Relaxed surfaces of NbMoAs2 (P21/m)

Miller indices refer to the conventional cell with roughly a = 6.2 Å, b = 3.4 Å, c = 6.5 Å, beta = 90.4°. A slab's termination, or an adsorbate's site, needn't be the most stable one. Unless it was free, the lattice is the bulk crystal's, which may come from another functional.

A (10-1) slab (12 As, 6 Mo and 6 Nb atoms), relaxed in r2SCAN:
24
Lattice="3.4728 0 0 0 8.8477 0 0 0 27.0426" pbc="T T F"
As 0.868 5.474 7.411
As 0.868 1.758 7.837
Mo 2.605 3.78 8.263
Nb 0.868 8.047 8.355
Nb 2.605 0.944 9.732
Mo 0.868 5.274 9.937
As 2.605 7.26 10.161
As 2.605 3.568 10.726
As 0.868 1.104 11.839
As 0.868 6.312 12.428
Mo 2.605 8.271 12.68
Nb 0.868 3.753 12.76
Nb 2.605 5.559 14.283
Mo 0.868 1.041 14.363
As 2.605 3 14.615
As 2.605 8.208 15.204
As 0.868 5.745 16.317
As 0.868 2.052 16.882
Mo 2.605 4.039 17.106
Nb 0.868 8.368 17.31
Nb 2.605 1.265 18.687
Mo 0.868 5.532 18.779
As 2.605 7.554 19.206
As 2.605 3.838 19.631

A (101) slab (12 As, 6 Mo and 6 Nb atoms), relaxed in r2SCAN:
24
Lattice="3.4728 0 0 0 8.9496 0 0 0 26.9978" pbc="T T F"
As 0.868 7.675 7.4
As 0.868 2.75 7.987
Nb 2.605 0.58 8.23
Mo 0.868 5.258 8.445
Mo 2.605 3.507 9.747
Nb 0.868 8.067 9.974
As 2.605 5.998 10.073
As 2.605 0.998 10.734
As 0.868 3.22 11.768
Nb 2.605 5.025 12.645
As 0.868 7.089 12.586
Mo 0.868 0.647 12.7
Mo 2.605 7.843 14.298
As 2.605 1.401 14.412
Nb 0.868 3.465 14.353
As 2.605 5.27 15.229
As 0.868 7.493 16.264
As 0.868 2.493 16.925
Nb 2.605 0.423 17.024
Mo 0.868 4.983 17.251
Mo 2.605 3.232 18.552
Nb 0.868 7.91 18.768
As 2.605 5.741 19.011
As 2.605 0.816 19.598

A (011) slab (16 As, 8 Mo and 8 Nb atoms), relaxed in r2SCAN:
32
Lattice="6.1269 0 0 -0.074 7.3283 0 0 0 25.9657" pbc="T T F"
As 4.153 0.813 7.381
As 4.766 4.45 7.362
Nb 6.02 2.253 8.351
Mo 3.07 5.874 8.438
Nb 5.925 6.723 8.67
Mo 3.155 3.052 8.762
As 1.941 0.825 9.196
As 1.146 4.519 9.276
As 4.122 6.602 10.546
As 4.871 2.862 10.556
Nb 0.103 0.679 11.219
Mo 2.953 4.383 11.178
Mo 3.041 1.418 11.592
Nb 5.999 5.072 11.646
As 1.851 6.532 12.429
As 1.274 2.938 12.487
As 4.779 1.099 13.479
As 4.128 4.833 13.537
Nb -0.02 6.293 14.32
Mo 3.012 2.619 14.374
Nb 5.95 3.358 14.747
Mo 3.026 6.982 14.788
As 1.182 1.175 15.41
As 1.857 4.763 15.42
As 4.833 6.847 16.69
As 4.112 3.212 16.77
Mo 2.897 0.985 17.203
Nb 0.054 4.642 17.295
Mo 2.909 5.491 17.527
Nb 0.033 1.784 17.615
As 1.9 3.224 18.584
As 1.213 6.916 18.604

A (210) slab (20 As, 10 Mo and 10 Nb atoms), relaxed in r2SCAN:
40
Lattice="6.4536 0 0 0.0703 9.2615 0 0 0 25.7102" pbc="T T F"
As 5.792 8.596 7.287
As 3.866 3.894 7.422
Nb 5.246 6.173 7.887
Mo 4.459 1.508 7.983
As 2.462 0.315 8.722
As 0.624 4.781 8.89
Mo 2.174 2.782 9.017
Nb 1.119 7.393 8.953
As 6.158 1.998 9.649
As 3.667 6.544 9.793
Mo 4.493 4.015 9.895
Nb 5.247 8.696 9.871
Nb 1.202 0.649 11.225
Mo 2.056 5.282 11.19
As 2.794 2.827 11.392
As 0.439 7.377 11.426
As 6.039 4.56 11.934
As 3.765 9.099 12.053
Nb 5.316 2.011 12.207
Mo 4.432 6.649 12.288
Mo 2.092 7.822 13.422
Nb 1.138 3.198 13.503
As 2.758 5.372 13.657
As 0.414 0.648 13.777
As 3.66 2.382 14.318
As 6.085 7.094 14.284
Nb 5.252 4.56 14.485
Mo 4.468 9.188 14.521
Mo 1.961 1.194 15.815
Nb 1.276 5.774 15.839
As 2.857 7.927 15.917
As 0.296 3.211 16.061
Mo 4.28 2.427 16.693
As 5.83 0.428 16.82
Nb 5.405 7.077 16.757
As 3.992 4.894 16.989
Mo 1.995 3.7 17.727
Nb 1.278 8.297 17.823
As 2.588 1.315 18.288
As 0.732 5.874 18.423
